Relaxed surfaces of In2ZnHfN4 (Pmn21)

Miller indices refer to the conventional cell with roughly a = 6.9 Å, b = 6.0 Å, c = 5.6 Å. A slab's termination, or an adsorbate's site, needn't be the most stable one. Unless it was free, the lattice is the bulk crystal's, which may come from another functional.

A (110) slab (6 Hf, 12 In, 24 N and 6 Zn atoms), relaxed in r2SCAN+rVV10:
48
Lattice="5.5305 0 0 0 9.1587 0 0 0 27.8593" pbc="T T F"
N 0.764 2.005 7.544
Zn 2.626 1.754 7.828
In 5.421 0.21 8.026
N 3.379 9.137 7.999
N 0.648 5.197 8.661
In 2.696 5.164 8.846
N 3.493 3.224 8.911
Hf 0.029 3.279 8.902
N 0.729 8.537 9.818
Hf 2.777 8.482 9.794
In 0.034 6.549 10.17
N 3.415 6.558 10.236
N 0.6 2.591 10.805
In 2.768 2.581 10.899
N 3.49 0.608 11.243
Zn 0.009 0.676 11.285
N 0.733 5.932 12.112
Zn 2.774 5.879 12.098
In 0.019 3.931 12.381
N 3.377 3.944 12.45
N 0.606 9.127 13.131
In 2.777 0.005 13.168
Hf 0.014 7.195 13.54
N 3.497 7.166 13.526
N 0.732 3.333 14.333
Hf 2.78 3.304 14.319
In 0.012 1.335 14.691
N 3.372 1.372 14.728
N 0.612 6.555 15.41
In 2.784 6.568 15.479
N 3.499 4.566 15.747
Zn 0.009 4.619 15.761
N 0.725 0.732 16.616
Zn 2.774 0.664 16.574
In 0.003 7.918 16.96
N 3.365 7.908 17.054
N 0.65 3.941 17.623
In 2.799 3.95 17.69
N 3.495 1.962 18.042
Hf 0.012 2.017 18.065
N 0.728 7.275 18.949
In 5.461 5.335 19.013
Hf 2.794 7.219 18.957
N 3.413 5.302 19.199
In 2.656 1.13 19.834
N 0.614 1.362 19.86
Zn 5.392 8.745 20.032
N 3.53 8.494 20.316

A (010) slab (4 Hf, 8 In, 16 N and 4 Zn atoms), relaxed in r2SCAN+rVV10:
32
Lattice="5.5305 0 0 0 6.9093 0 0 0 25.0084" pbc="T T F"
N 3.356 1.72 7.574
N 3.356 5.19 7.574
In 5.38 1.743 7.744
In 5.38 5.166 7.744
Zn 2.786 3.455 8.344
Hf 2.77 0 8.443
N 0.712 0 8.542
N 0.765 3.455 8.556
N 3.498 0 10.407
N 3.55 3.455 10.442
Hf 0.048 3.455 10.516
Zn 5.527 0 10.572
N 0.637 1.733 11.46
In 2.815 1.721 11.457
N 0.637 5.176 11.46
In 2.815 5.188 11.457
N 3.403 1.721 13.549
N 3.403 5.188 13.549
In 0.05 1.734 13.551
In 0.05 5.176 13.551
Zn 2.762 3.455 14.437
Hf 2.813 0 14.493
N 0.785 0 14.567
N 0.733 3.455 14.601
N 3.53 0 16.452
N 3.477 3.455 16.467
Hf 0.004 3.455 16.565
Zn 0.021 0 16.664
In 2.615 1.712 17.265
In 2.615 5.198 17.265
N 0.591 1.735 17.435
N 0.591 5.174 17.435

A (230) slab (12 Hf, 24 In, 48 N and 12 Zn atoms), relaxed in r2SCAN+rVV10:
96
Lattice="5.5305 0 0 0 23.9629 0 0 0 27.1444" pbc="T T F"
N 0.784 2.444 7.489
N 3.392 0.355 7.566
In 5.419 0.602 7.633
Zn 2.644 2.125 7.719
N 3.51 3.406 9.035
Hf 0.046 3.465 9.042
N 0.663 5.402 9.139
N 3.374 9.573 9.244
Hf 2.781 23.297 9.198
N 0.721 23.386 9.233
In 2.712 5.327 9.306
In 5.416 9.793 9.333
N 0.767 11.648 9.309
N 3.374 21.383 9.399
Zn 2.632 11.341 9.524
In 5.402 21.499 9.522
N 0.615 2.431 10.783
In 0.045 6.513 10.829
Hf 2.781 8.508 10.835
N 3.494 0.384 10.873
In 2.787 2.386 10.859
N 3.422 6.526 10.877
N 0.729 8.553 10.875
Hf 0.026 12.604 10.903
N 3.49 12.551 10.899
Zn 0.009 0.481 10.961
Zn 2.789 20.335 10.966
N 0.643 14.532 11.095
N 0.761 20.445 11.129
N 3.358 18.436 11.21
In 2.695 14.46 11.264
In 5.393 18.559 11.331
Zn 2.777 5.461 12.544
N 3.493 9.487 12.505
In 0.055 3.499 12.569
N 3.401 3.495 12.615
N 0.745 5.531 12.612
Zn 0.009 9.547 12.55
N 0.599 11.52 12.615
In 2.774 11.485 12.709
N 0.629 23.427 12.67
In 2.815 23.431 12.682
N 3.547 21.415 12.768
Hf 0.048 21.464 12.807
In 0.025 15.497 12.878
N 3.407 15.514 12.932
N 0.729 17.521 12.945
Hf 2.778 17.495 12.875
N 3.494 6.47 14.199
N 0.642 8.478 14.212
Hf 2.813 2.527 14.337
Hf 0.013 6.496 14.269
In 2.791 8.494 14.266
N 0.782 2.576 14.376
In 0.008 12.506 14.436
In 0.05 0.56 14.463
N 3.394 0.564 14.474
N 3.364 12.471 14.529
N 3.51 18.46 14.532
N 0.636 20.496 14.53
Zn 2.774 14.444 14.594
N 0.728 14.505 14.639
Zn 0.011 18.53 14.601
In 2.82 20.492 14.575
In 2.628 5.433 15.813
N 0.592 5.556 15.934
In 5.46 9.531 15.881
N 3.526 3.547 16.015
N 3.408 9.459 16.049
Zn 0.024 3.656 16.178
N 0.725 11.44 16.245
Hf 2.792 11.387 16.241
Zn 2.774 23.51 16.183
N 3.494 15.438 16.269
Hf 0.016 15.483 16.31
N 0.656 17.465 16.268
In 2.811 17.478 16.315
In 0.021 21.605 16.285
N 0.729 23.607 16.272
N 3.38 21.56 16.362
In 2.637 2.492 17.622
Zn 5.397 12.65 17.62
N 0.608 2.609 17.745
N 3.532 12.343 17.835
In 2.651 14.198 17.811
In 5.477 18.664 17.838
N 3.487 0.605 17.911
Hf 0.015 0.694 17.946
N 0.609 14.418 17.9
N 3.428 18.589 18.006
Hf 2.811 20.526 18.103
N 0.745 20.585 18.11
Zn 5.409 21.867 19.426
In 2.653 23.389 19.511
N 0.627 23.636 19.578
N 3.55 21.547 19.656

A (120) slab (8 Hf, 16 In, 32 N and 8 Zn atoms), relaxed in r2SCAN+rVV10:
64
Lattice="5.5305 0 0 0 15.0698 0 0 0 26.9355" pbc="T T F"
N 3.386 0.765 7.552
In 5.412 1 7.654
N 0.777 2.843 7.769
Zn 2.639 2.497 7.955
N 3.369 12.684 8.966
Hf 2.774 14.607 9.036
In 5.398 12.777 9.103
N 0.715 14.689 9.083
Hf 0.039 3.641 9.447
N 3.503 3.585 9.432
N 0.654 5.548 9.803
In 2.705 5.451 9.956
N 3.356 9.517 10.356
Zn 2.784 11.43 10.376
In 5.392 9.617 10.496
N 0.756 11.517 10.554
N 3.488 0.352 10.837
Zn 0.001 0.434 10.94
N 0.609 2.389 11.039
In 2.781 2.335 11.108
In 0.033 6.353 11.659
N 3.414 6.381 11.7
Hf 2.777 8.355 11.874
N 0.728 8.369 11.952
N 3.542 12.269 12.305
Hf 0.043 12.308 12.351
N 0.624 14.27 12.496
In 2.81 14.274 12.508
In 0.049 3.179 12.965
N 3.396 3.176 13.004
Zn 2.773 5.13 13.215
N 0.741 5.18 13.3
N 3.506 9.12 13.636
Zn 0.007 9.17 13.72
N 0.631 11.125 13.931
In 2.814 11.122 13.971
In 0.045 0.026 14.427
N 3.389 0.03 14.44
N 0.777 2.031 14.63
Hf 2.808 1.992 14.584
N 3.493 5.932 14.984
Hf 0.012 5.945 15.062
N 0.649 7.919 15.236
In 2.798 7.947 15.277
In 0.016 11.965 15.828
N 3.375 11.911 15.897
Zn 2.766 13.866 15.995
N 0.723 13.949 16.099
N 3.521 2.783 16.382
In 2.626 4.684 16.439
Zn 0.019 2.87 16.559
N 0.591 4.783 16.579
In 5.47 8.849 16.98
N 3.419 8.752 17.132
N 0.737 10.715 17.504
Hf 2.804 10.66 17.488
In 2.632 1.524 17.833
N 3.48 14.681 17.852
Hf 0.009 14.763 17.9
N 0.604 1.616 17.97
Zn 5.404 11.804 18.981
N 3.543 11.457 19.167
In 2.646 13.301 19.281
N 0.62 13.536 19.383
